Relaxed structures from a DFT study of interstitial As in Si (Fd-3m)

They can include metastable forms and reference structures, such as a clean host or a free molecule. Learned potentials proposed many of the starting structures, and made any amorphous part.

A periodic cell (AsSi256, charge -1), relaxed in DD-r2SCAN (8.5% exact exchange):
257
Lattice="-10.8755 10.8755 10.8755 10.8755 -10.8755 10.8755 10.8755 10.8755 -10.8755" pbc="T T T"
Si 10.872 8.157 -8.154
Si 12.228 9.52 -6.795
Si 9.497 12.228 -6.801
Si 16.31 5.438 -5.437
Si 8.167 8.16 -5.446
Si 13.59 8.159 -5.437
Si 10.864 10.877 -5.437
Si 8.142 13.59 -5.434
Si 4.082 4.088 -4.083
Si 9.516 4.079 -4.077
Si 14.956 4.076 -4.077
Si 6.798 6.804 -4.091
Si 12.236 6.796 -4.075
Si 9.516 9.514 -4.074
Si 6.786 12.234 -4.065
Si 4.084 15.04 -3.986
Si 5.434 2.724 -2.721
Si 10.875 2.718 -2.718
Si 16.314 2.716 -2.718
Si 8.15 5.442 -2.724
Si 13.594 5.437 -2.717
Si 5.431 8.166 -2.735
Si 10.875 8.158 -2.715
Si 8.158 10.88 -2.716
Si 5.44 13.608 -2.703
Si 2.717 16.371 -2.66
Si 4.076 1.365 -1.359
Si 9.508 1.363 -1.362
Si 6.794 4.082 -1.361
Si 12.238 4.074 -1.357
Si 17.672 4.069 -1.351
Si 4.078 6.803 -1.371
Si 9.514 6.796 -1.362
Si 14.951 6.796 -1.357
Si 6.795 9.517 -1.368
Si 4.079 12.237 -1.36
Si 1.365 14.96 -1.346
Si 5.434 0.007 0.002
Si 21.745 0.003 0
Si 2.712 2.725 -0.004
Si 8.151 2.727 0.002
Si 13.61 2.721 -0.002
Si 18.999 2.691 0.023
Si 5.431 5.443 -0.006
Si 10.871 5.437 0.001
Si 16.31 5.436 0
Si 2.715 8.154 -0.005
Si 8.152 8.16 -0.005
Si 13.592 8.156 0.004
Si 0.001 10.869 0.003
Si 5.437 10.874 -0.004
Si 2.724 13.592 0.004
Si 0.011 16.309 0.008
Si 12.137 1.458 1.319
Si 9.502 -1.352 1.36
Si 4.077 -1.343 1.373
Si 17.614 1.311 1.377
Si 1.352 1.364 1.358
Si 6.794 1.365 1.36
Si 4.073 4.082 1.355
Si 9.473 4.121 1.366
Si 14.95 4.088 1.366
Si 1.353 6.794 1.355
Si 6.779 6.813 1.355
Si 12.23 6.797 1.361
Si -1.362 9.513 1.361
Si 4.078 9.512 1.354
Si 9.513 9.519 1.356
Si 1.381 12.211 1.359
Si 6.795 12.235 1.358
Si -1.304 14.899 1.36
Si 4.079 14.956 1.363
Si 1.361 17.678 1.368
Si 5.436 -2.713 2.724
Si 10.859 -2.701 2.721
Si 2.711 0.006 2.721
Si 8.149 0.008 2.726
Si 19.017 -0.02 2.721
Si -0.015 2.715 2.721
Si 5.431 2.722 2.715
Si 16.269 2.716 2.735
Si 10.818 2.778 2.729
Si -2.726 5.43 2.725
Si 2.711 5.436 2.717
Si 13.586 5.442 2.727
Si 8.127 5.468 2.721
Si -0.003 8.153 2.719
Si 5.429 8.162 2.719
Si 10.873 8.161 2.715
Si -2.721 10.873 2.72
Si 2.73 10.862 2.721
Si 8.155 10.877 2.717
Si 0.037 13.557 2.723
Si 5.438 13.594 2.72
Si -2.63 16.229 2.727
Si 2.72 16.314 2.723
As 15.087 -0.679 2.855
Si 13.132 0.418 3.099
Si 4.077 -4.076 4.081
Si 9.514 -4.074 4.082
Si 6.795 -1.359 4.084
Si 17.655 -1.382 4.06
Si 4.075 1.356 4.072
Si 9.497 1.372 4.092
Si 1.351 4.075 4.074
Si 6.787 4.084 4.074
Si 12.218 4.103 4.098
Si 17.656 4.073 4.078
Si -1.364 6.794 4.077
Si 4.072 6.796 4.075
Si 9.506 6.81 4.077
Si -4.081 9.516 4.079
Si 1.359 9.512 4.078
Si 6.794 9.519 4.076
Si -1.357 12.229 4.079
Si 4.081 12.232 4.079
Si -4.069 14.949 4.079
Si 1.367 14.946 4.082
Si -1.347 17.662 4.084
Si 12.081 -1.324 4.182
Si 14.883 1.541 4.228
Si 10.881 -5.426 5.439
Si 8.151 -2.717 5.45
Si 13.61 -2.668 5.382
Si 5.433 -0.001 5.437
Si 16.293 0.024 5.423
Si 2.711 2.705 5.423
Si 8.141 2.729 5.443
Si -5.44 5.444 5.45
Si -0.005 5.436 5.438
Si 5.431 5.435 5.43
Si 10.862 5.458 5.444
Si -2.721 8.158 5.438
Si 2.717 8.153 5.437
Si 8.156 8.165 5.433
Si -5.44 10.878 5.438
Si -0.001 10.871 5.437
Si 5.441 10.877 5.439
Si -2.717 13.59 5.44
Si 2.723 13.59 5.441
Si 0.009 16.307 5.441
Si 10.772 0.019 5.541
Si 13.559 2.856 5.581
Si 9.518 -6.79 6.796
Si 6.791 -4.082 6.802
Si 12.255 -4.048 6.766
Si 4.074 -1.359 6.798
Si 14.953 -1.337 6.785
Si 1.352 1.359 6.796
Si 6.79 1.354 6.799
Si 12.211 1.379 6.831
Si -1.368 4.076 6.793
Si 4.077 4.051 6.77
Si 9.513 4.081 6.8
Si -4.079 6.803 6.802
Si 1.359 6.791 6.794
Si 6.8 6.789 6.785
Si 12.243 6.806 6.8
Si -6.799 9.521 6.798
Si -1.363 9.516 6.795
Si 4.082 9.51 6.792
Si 9.559 9.516 6.756
Si -4.081 12.236 6.798
Si 1.356 12.233 6.794
Si 6.806 12.236 6.794
Si 9.452 -1.36 6.869
Si 13.59 -5.423 8.143
Si 5.433 2.708 8.15
Si 2.723 5.398 8.117
Si 5.449 8.146 8.14
Si 10.889 8.162 8.149
Si 2.717 10.87 8.145
Si 8.225 10.879 8.095
Si 10.872 -8.151 8.16
Si 8.152 -5.443 8.162
Si 5.43 -2.719 8.16
Si 10.876 -2.723 8.154
Si 2.713 -0.001 8.156
Si 8.113 0.002 8.203
Si 13.589 0.006 8.157
Si -0.005 2.722 8.157
Si 10.86 2.729 8.183
Si -2.72 5.44 8.159
Si 8.157 5.437 8.156
Si -5.44 8.164 8.162
Si -0.005 8.156 8.151
Si -8.158 10.881 8.157
Si -2.724 10.878 8.156
Si 6.898 9.5 9.415
Si 9.511 -9.51 9.52
Si 12.235 -6.786 9.508
Si 9.517 -4.081 9.515
Si 1.359 -1.361 9.52
Si 6.768 -1.363 9.544
Si 12.232 -1.36 9.513
Si -1.359 1.36 9.519
Si 4.072 1.357 9.516
Si 9.506 1.357 9.533
Si -4.078 4.087 9.528
Si 1.358 4.081 9.514
Si 6.801 4.06 9.505
Si 4.085 6.74 9.461
Si -1.361 6.8 9.518
Si 9.54 6.789 9.503
Si -9.516 9.525 9.519
Si -4.082 9.523 9.518
Si 1.353 9.52 9.505
Si 4.078 12.219 9.502
Si -6.796 6.837 9.556
Si 5.539 10.843 10.725
Si 2.675 8.06 10.78
Si 10.864 -5.446 10.878
Si 8.154 -2.723 10.878
Si 0.001 0.003 10.878
Si 5.421 0.001 10.891
Si -2.718 2.722 10.879
Si 2.717 2.721 10.873
Si 8.157 2.712 10.886
Si -5.437 5.447 10.886
Si -0.001 5.444 10.882
Si 5.455 5.415 10.862
Si 8.187 8.139 10.854
Si -8.16 8.182 10.9
Si -2.725 8.161 10.875
Si -0.013 10.874 10.872
Si 4.456 9.1 11.775
Si 9.499 -6.81 12.233
Si 6.797 -4.084 12.237
Si 4.073 -1.362 12.242
Si 1.36 1.362 12.236
Si 6.792 1.358 12.242
Si -1.361 4.082 12.237
Si 4.083 4.076 12.23
Si 6.937 6.662 12.203
Si -4.078 6.804 12.242
Si 9.513 9.512 12.232
Si 1.355 6.798 12.254
Si 5.585 7.977 13.526
Si 5.438 -2.721 13.595
Si 2.723 0.004 13.592
Si -0.001 2.722 13.594
Si 5.438 2.721 13.599
Si -2.72 5.442 13.599
Si 2.723 5.43 13.593
Si 1.372 -1.359 14.94
Si -1.359 1.362 14.949
Si 4.092 6.802 14.912
Si 4.08 -4.078 14.957
Si 4.076 1.364 14.957
Si -4.08 4.08 14.953
Si 1.356 4.082 14.953
Si 2.723 -2.715 16.311
Si 0.025 0.006 16.287
Si -2.717 2.725 16.31
Si 2.718 2.727 16.316
Si 5.435 5.445 16.299
Si 1.359 1.366 17.673

A periodic cell (AsSi256, charge +1), relaxed in r2SCAN:
257
Lattice="-10.8885 10.8885 10.8885 10.8885 -10.8885 10.8885 10.8885 10.8885 -10.8885" pbc="T T T"
Si 9.522 9.531 -9.521
Si 10.886 8.167 -8.167
Si 8.176 10.872 -8.126
Si 9.526 6.806 -6.805
Si 6.805 9.515 -6.779
Si 5.445 5.435 -5.436
Si 8.17 8.155 -5.43
Si 5.442 10.881 -5.427
Si 6.805 6.796 -4.076
Si 12.265 6.793 -4.089
Si 4.076 9.519 -4.075
Si 9.536 9.518 -4.078
Si 6.806 12.245 -4.075
Si 4.078 14.973 -4.075
Si 5.443 2.729 -2.725
Si 10.88 2.72 -2.719
Si 8.169 5.436 -2.721
Si 13.625 5.427 -2.699
Si 5.443 8.159 -2.721
Si 10.902 8.154 -2.724
Si 8.172 10.881 -2.721
Si 5.443 13.61 -2.72
Si 16.359 2.75 -1.86
Si 4.079 1.376 -1.37
Si 9.524 1.36 -1.354
Si 1.36 4.084 -1.355
Si 6.806 4.076 -1.363
Si 12.247 4.064 -1.352
Si 4.08 6.797 -1.365
Si 9.537 6.793 -1.368
Si 6.808 9.52 -1.366
Si 4.08 12.247 -1.365
Si 14.833 1.223 -1.166
Si 5.445 0.023 -0.02
Si 10.887 0.002 0.006
Si 21.768 0.005 0.006
Si 2.72 2.723 0.003
Si 8.165 2.722 0.006
Si 0.002 5.448 0.004
Si 5.441 5.43 -0.012
Si 10.892 5.439 0.007
Si 2.718 8.159 -0.009
Si 8.172 8.152 -0.014
Si 13.616 8.158 0.006
Si 5.445 10.884 -0.011
Si 2.717 13.612 -0.011
Si 16.352 -0.056 0.097
Si 13.554 2.742 0.097
Si 6.81 6.782 1.335
Si 4.082 9.518 1.34
Si 9.535 9.512 1.34
Si 1.352 12.249 1.34
Si 6.81 12.245 1.344
Si 4.078 14.976 1.344
Si 1.345 17.702 1.34
Si 9.527 -1.363 1.365
Si 14.96 -1.401 1.419
Si 12.209 1.35 1.419
Si 1.36 1.365 1.367
Si 6.804 1.361 1.364
Si 17.701 1.352 1.427
Si -1.286 4.104 1.449
Si 4.083 4.081 1.362
Si 9.527 4.08 1.367
Si 14.962 4.091 1.427
Si 1.363 6.806 1.363
Si 12.252 6.8 1.368
Si -1.36 9.53 1.363
Si 10.885 -2.725 2.727
Si 2.722 0.002 2.72
Si 8.166 0 2.725
Si 5.444 2.722 2.724
Si 2.723 5.442 2.724
Si 8.164 5.444 2.722
Si 5.441 8.134 2.677
Si -0.001 8.166 2.723
Si 10.888 8.164 2.721
Si -2.725 10.89 2.724
Si 2.711 10.878 2.69
Si 8.177 10.875 2.688
Si -0.033 13.608 2.677
Si 5.448 13.614 2.695
Si -2.723 16.331 2.722
Si 2.708 16.343 2.688
Si 16.338 -2.746 2.757
Si 13.603 -0.007 2.751
Si 0.045 2.717 2.778
Si 10.864 2.728 2.757
Si 16.332 2.722 2.765
Si -2.711 5.456 2.757
Si 13.593 5.455 2.762
Si 6.815 9.476 4.016
Si 4.075 12.242 4.033
Si 1.31 14.981 4.017
Si 14.966 -4.098 4.102
Si 1.352 -1.353 4.082
Si 6.803 -1.364 4.08
Si 12.24 -1.371 4.1
Si -1.354 1.364 4.106
Si 4.084 1.36 4.084
Si 9.512 1.356 4.102
Si 14.965 1.355 4.109
Si -4.077 4.09 4.108
Si 1.391 4.088 4.118
Si 6.805 4.082 4.083
Si 12.237 4.083 4.11
Si -1.351 6.816 4.106
Si 4.088 6.804 4.075
Si 9.528 6.805 4.084
Si 1.362 9.529 4.076
Si -4.079 9.558 4.118
Si -1.363 12.254 4.075
Si -4.084 14.971 4.083
Si 5.4 10.793 5.336
Si 2.626 13.566 5.336
Si 2.718 -2.711 5.435
Si 8.155 -2.737 5.447
Si 5.445 -0.003 5.441
Si 5.444 5.445 5.441
Si 2.715 8.159 5.435
Si 8.161 8.167 5.439
Si -0.008 10.882 5.435
Si -2.722 13.611 5.441
Si 0 16.328 5.439
Si 13.603 -2.732 5.455
Si 0.003 0 5.456
Si 10.878 -0.007 5.455
Si -2.72 2.721 5.46
Si 2.741 2.719 5.463
Si 8.157 2.723 5.452
Si 13.603 2.72 5.461
Si -5.446 5.447 5.46
Si 0.006 5.444 5.458
Si 10.877 5.449 5.458
Si -2.722 8.173 5.458
Si -5.448 10.908 5.463
Si 6.93 12.055 6.523
Si 3.888 15.096 6.523
Si 6.774 -4.097 6.801
Si 12.237 -4.094 6.808
Si 4.083 -1.362 6.802
Si 9.516 -1.374 6.808
Si 1.368 1.36 6.812
Si 6.803 1.357 6.805
Si 12.24 1.355 6.814
Si -1.357 4.084 6.814
Si 4.095 4.085 6.812
Si 9.518 4.083 6.812
Si -4.083 6.809 6.814
Si 1.365 6.806 6.811
Si 6.804 6.805 6.801
Si 12.24 6.814 6.81
Si -6.807 9.535 6.812
Si -1.361 9.532 6.811
Si 4.085 9.505 6.798
Si 9.514 9.543 6.799
Si -4.082 12.262 6.812
Si 1.338 12.252 6.798
Si -1.361 14.971 6.801
As 6.011 14.178 6.939
Si 2.713 10.88 8.132
Si 10.892 -8.165 8.167
Si 8.127 -5.483 8.175
Si 13.605 -5.449 8.164
Si 5.446 -2.718 8.167
Si 10.879 -2.731 8.169
Si 2.728 -0.003 8.168
Si 8.161 -0.005 8.164
Si 13.605 -0.005 8.17
Si 0.006 2.721 8.169
Si 5.451 2.721 8.163
Si 10.881 2.721 8.168
Si -2.719 5.448 8.169
Si 2.728 5.445 8.166
Si 8.158 5.447 8.168
Si 13.602 5.45 8.168
Si -5.446 8.172 8.169
Si 0.005 8.171 8.166
Si 5.442 8.158 8.169
Si 10.876 8.18 8.165
Si -2.722 10.895 8.166
Si 8.148 10.903 8.189
Si 9.524 -9.502 9.54
Si 4.108 -4.086 9.54
Si 9.514 -4.097 9.522
Si 1.372 -1.371 9.524
Si 6.806 -1.362 9.533
Si 12.241 -1.369 9.524
Si -1.355 1.356 9.523
Si 4.097 1.358 9.518
Si 9.519 1.358 9.523
Si -4.082 4.084 9.524
Si 1.369 4.083 9.523
Si 6.797 4.085 9.525
Si 12.241 4.086 9.523
Si -6.811 6.812 9.523
Si -1.356 6.811 9.524
Si 4.082 6.802 9.535
Si 9.515 6.815 9.52
Si -4.083 9.536 9.523
Si 1.363 9.53 9.532
Si 6.786 9.525 9.537
Si 6.959 -6.651 9.894
Si 8.17 -2.719 10.892
Si 0.01 -0.008 10.878
Si 5.445 -0.002 10.891
Si 10.881 -0.004 10.879
Si -2.717 2.72 10.877
Si 2.745 2.723 10.868
Si 8.151 2.719 10.877
Si -5.446 5.449 10.877
Si 0.009 5.449 10.877
Si 5.444 5.443 10.895
Si 10.874 5.45 10.874
Si -8.174 8.176 10.878
Si -2.718 8.175 10.877
Si 2.724 8.165 10.895
Si 8.161 8.171 10.895
Si 8.266 -8.19 11.048
Si 5.42 -5.344 11.048
Si 1.394 1.355 12.213
Si -1.351 4.084 12.226
Si 9.504 4.088 12.223
Si -4.083 6.816 12.226
Si -6.812 9.561 12.213
Si 6.826 -4.007 12.338
Si 4.087 -1.362 12.255
Si 6.803 1.361 12.251
Si 4.083 4.082 12.252
Si 1.358 6.805 12.253
Si 6.802 6.805 12.256
Si 0.051 2.73 13.549
Si -5.437 8.218 13.549
Si 2.724 0 13.609
Si 5.443 2.722 13.612
Si 2.722 5.444 13.613
Si -2.713 5.454 13.576
Si 5.439 -2.677 13.667
Si -1.269 1.329 14.868
Si -4.074 4.093 14.926
Si -6.838 6.897 14.868
Si 4.085 -4.076 14.995
Si 1.369 -1.37 14.97
Si 4.082 1.362 14.972
Si 1.358 4.082 14.968
Si -1.368 6.798 14.97
Si -2.608 2.689 16.195
Si -5.478 5.558 16.195
Si 2.722 -2.718 16.345
Si 0.011 -0.004 16.323
Si 2.719 2.723 16.33
Si -0.015 5.433 16.335
Si 1.36 1.361 17.691
Si -1.375 4.052 17.69
Si 4.079 4.081 17.693
Si 2.718 0.007 19.056
Si 1.35 -1.35 20.413

A periodic cell (AsSi256, net moment 1 μB), relaxed in r2SCAN:
257
Lattice="-10.8885 10.8885 10.8885 10.8885 -10.8885 10.8885 10.8885 10.8885 -10.8885" pbc="T T T"
Si 10.891 8.166 -8.163
Si 8.17 10.874 -8.17
Si 9.519 12.246 -6.805
Si 8.174 8.162 -5.449
Si 10.883 10.89 -5.443
Si 8.156 13.605 -5.443
Si 4.082 4.085 -4.083
Si 9.526 4.085 -4.086
Si 14.972 4.083 -4.083
Si 6.803 6.807 -4.09
Si 12.25 6.811 -4.086
Si 9.525 9.528 -4.083
Si 6.793 12.243 -4.089
Si 4.087 15.044 -4.002
Si 5.441 2.724 -2.723
Si 8.163 5.447 -2.726
Si 13.61 5.453 -2.729
Si 5.438 8.172 -2.734
Si 10.886 8.169 -2.723
Si 2.719 10.891 -2.719
Si 8.162 10.892 -2.725
Si 5.447 13.615 -2.715
Si 2.717 16.382 -2.671
Si 4.081 1.364 -1.361
Si 6.8 4.087 -1.366
Si 12.243 4.098 -1.375
Si 17.69 4.081 -1.358
Si 4.08 6.809 -1.368
Si 9.523 6.81 -1.366
Si 14.966 6.809 -1.361
Si 1.359 9.525 -1.361
Si 6.801 9.53 -1.368
Si 12.246 9.529 -1.36
Si 4.085 12.251 -1.361
Si 9.523 12.251 -1.362
Si 1.366 14.979 -1.346
Si 5.441 0.004 0.001
Si 2.718 2.725 -0.001
Si 8.158 2.73 -0.001
Si 13.622 2.748 -0.025
Si 19.04 2.715 0.01
Si 5.438 5.45 -0.005
Si 10.88 5.452 -0.001
Si 2.72 8.165 -0.001
Si 8.161 8.172 -0.005
Si 13.606 8.169 0.001
Si 0.002 10.882 0.004
Si 5.445 10.89 -0.001
Si 2.728 13.608 0.004
Si 0.01 16.33 0.01
Si 12.117 1.493 1.259
Si 9.51 -1.351 1.359
Si 4.084 -1.349 1.372
Si 17.679 1.346 1.376
Si 1.358 1.363 1.36
Si 6.8 1.368 1.36
Si 4.078 4.087 1.357
Si 9.471 4.139 1.36
Si 14.961 4.1 1.359
Si 1.357 6.804 1.36
Si 6.784 6.826 1.355
Si 12.242 6.81 1.36
Si -1.363 9.524 1.363
Si 4.083 9.527 1.358
Si 9.523 9.532 1.357
Si 1.384 12.226 1.36
Si 6.807 12.254 1.36
Si -1.302 14.912 1.36
Si 4.086 14.973 1.363
Si 1.365 17.698 1.368
Si -1.354 20.409 1.354
Si 5.444 -2.72 2.724
Si 10.889 -2.684 2.718
Si 2.718 0.005 2.723
Si 8.156 0.009 2.727
Si -0.008 2.719 2.722
Si 5.438 2.727 2.719
Si 16.294 2.721 2.718
Si 10.816 2.794 2.718
Si 2.717 5.444 2.72
Si 8.129 5.481 2.726
Si 13.601 5.454 2.727
Si -0.005 8.161 2.723
Si 5.435 8.175 2.723
Si 10.883 8.173 2.719
Si -2.723 10.885 2.724
Si 2.733 10.877 2.725
Si 8.167 10.893 2.72
Si 0.039 13.571 2.727
Si 5.449 13.615 2.723
Si -2.629 16.24 2.734
Si 2.725 16.333 2.724
As 14.641 -1.033 3.059
Si 13.04 0.571 3.128
Si 4.083 -4.082 4.085
Si 9.539 -4.064 4.088
Si 1.358 -1.356 4.084
Si 6.803 -1.362 4.086
Si 17.698 -1.392 4.053
Si 4.081 1.358 4.077
Si 9.504 1.378 4.091
Si 1.356 4.081 4.08
Si 6.792 4.092 4.081
Si 12.232 4.106 4.091
Si 17.674 4.071 4.088
Si -1.369 6.8 4.084
Si 4.078 6.806 4.08
Si 9.518 6.818 4.081
Si -4.085 9.527 4.085
Si 1.36 9.522 4.083
Si 6.804 9.532 4.08
Si -1.356 12.241 4.084
Si 4.088 12.25 4.083
Si -4.073 14.958 4.084
Si 1.369 14.966 4.084
Si -1.348 17.683 4.084
Si 12.089 -1.31 4.214
Si 14.92 1.521 4.215
Si 5.443 -5.444 5.446
Si 10.894 -5.435 5.446
Si 2.72 -2.719 5.441
Si 13.612 -2.703 5.411
Si 5.439 -0.003 5.442
Si 16.313 -0.002 5.411
Si 2.716 2.709 5.431
Si 8.149 2.734 5.449
Si -0.005 5.442 5.442
Si 5.436 5.445 5.441
Si 10.876 5.462 5.449
Si -2.723 8.167 5.446
Si 2.719 8.163 5.443
Si 8.166 8.174 5.441
Si 0.001 10.883 5.445
Si 5.447 10.891 5.443
Si -2.718 13.602 5.446
Si 2.727 13.609 5.445
Si -5.44 16.325 5.439
Si 0.009 16.328 5.446
Si 8.16 -2.718 5.455
Si -5.449 5.45 5.455
Si 10.768 0.033 5.565
Si 13.577 2.842 5.565
Si 9.528 -6.799 6.803
Si 6.8 -4.085 6.809
Si 12.255 -4.072 6.8
Si 4.079 -1.36 6.805
Si 14.964 -1.354 6.795
Si 1.356 1.362 6.806
Si 6.797 1.353 6.805
Si 12.228 1.382 6.844
Si -1.368 4.082 6.802
Si 4.082 4.058 6.782
Si 9.525 4.085 6.806
Si -4.082 6.81 6.809
Si 1.36 6.799 6.802
Si 6.81 6.8 6.794
Si 12.257 6.813 6.805
Si -6.807 9.531 6.805
Si -1.362 9.527 6.806
Si 4.087 9.523 6.798
Si 9.552 9.528 6.782
Si -4.089 12.249 6.802
Si 6.811 12.25 6.802
Si 1.359 12.251 6.8
Si 9.454 -1.366 6.886
Si 2.721 5.404 8.131
Si 8.206 10.889 8.131
Si 10.885 -8.161 8.168
Si 8.164 -5.445 8.169
Si 13.607 -5.44 8.163
Si 5.438 -2.72 8.169
Si 10.884 -2.725 8.174
Si 2.717 -0.001 8.166
Si 8.117 0.004 8.217
Si -0.006 2.725 8.168
Si 5.439 2.708 8.157
Si 10.874 2.736 8.195
Si -2.722 5.446 8.169
Si 8.168 5.442 8.163
Si -5.447 8.172 8.169
Si 0 8.164 8.164
Si 5.452 8.158 8.151
Si 10.902 8.171 8.157
Si -8.166 10.893 8.166
Si -2.731 10.889 8.16
Si 2.723 10.887 8.152
Si -0.002 13.612 8.162
Si 5.446 13.61 8.164
Si 9.524 -9.525 9.529
Si 12.248 -6.802 9.526
Si 9.524 -4.086 9.533
Si 4.077 1.358 9.528
Si 9.52 1.355 9.543
Si -4.081 4.086 9.533
Si 1.358 4.086 9.529
Si 6.815 4.056 9.509
Si 4.098 6.743 9.469
Si -1.36 6.808 9.531
Si 9.554 6.795 9.509
Si -9.525 9.533 9.528
Si -4.087 9.532 9.527
Si 1.368 9.53 9.515
Si 6.867 9.512 9.47
Si 4.08 12.242 9.515
Si -1.376 12.255 9.514
Si 6.772 -1.364 9.56
Si -6.803 6.838 9.56
Si 2.715 8.084 10.797
Si 5.526 10.895 10.798
Si 10.889 -10.886 10.885
Si 5.441 -5.439 10.886
Si 10.881 -5.449 10.892
Si 8.161 -2.725 10.894
Si -0.003 0.004 10.887
Si 5.423 0.001 10.908
Si -2.718 2.729 10.892
Si 2.719 2.721 10.885
Si 8.169 2.711 10.898
Si -5.442 5.449 10.894
Si 5.463 5.407 10.866
Si 0.006 5.459 10.898
Si 8.203 8.147 10.866
Si -8.168 8.187 10.908
Si -2.728 8.169 10.886
Si -0.027 10.877 10.863
Si 4.439 9.171 11.896
Si 1.358 1.364 12.249
Si 4.089 4.076 12.242
Si 6.966 6.644 12.195
Si 9.518 -6.81 12.253
Si 6.801 -4.085 12.254
Si 4.071 -1.362 12.261
Si 6.801 1.356 12.256
Si -1.357 4.092 12.253
Si -4.082 6.809 12.254
Si 1.376 6.82 12.265
Si 5.646 7.964 13.532
Si 8.153 -5.453 13.616
Si 5.442 -2.722 13.613
Si 2.717 0.004 13.612
Si 0.003 2.729 13.611
Si 5.444 2.719 13.614
Si 2.736 5.44 13.607
Si -2.714 5.458 13.616
Si 4.114 6.801 14.941
Si 4.083 -4.081 14.975
Si 1.363 -1.359 14.966
Si -1.359 1.366 14.969
Si 4.078 1.363 14.973
Si -4.078 4.091 14.972
Si 1.364 4.091 14.972
Si 2.724 -2.718 16.33
Si 0.012 0.006 16.319
Si 5.44 0.001 16.33
Si -2.72 2.727 16.331
Si 2.72 2.727 16.334
Si 1.359 1.366 17.695
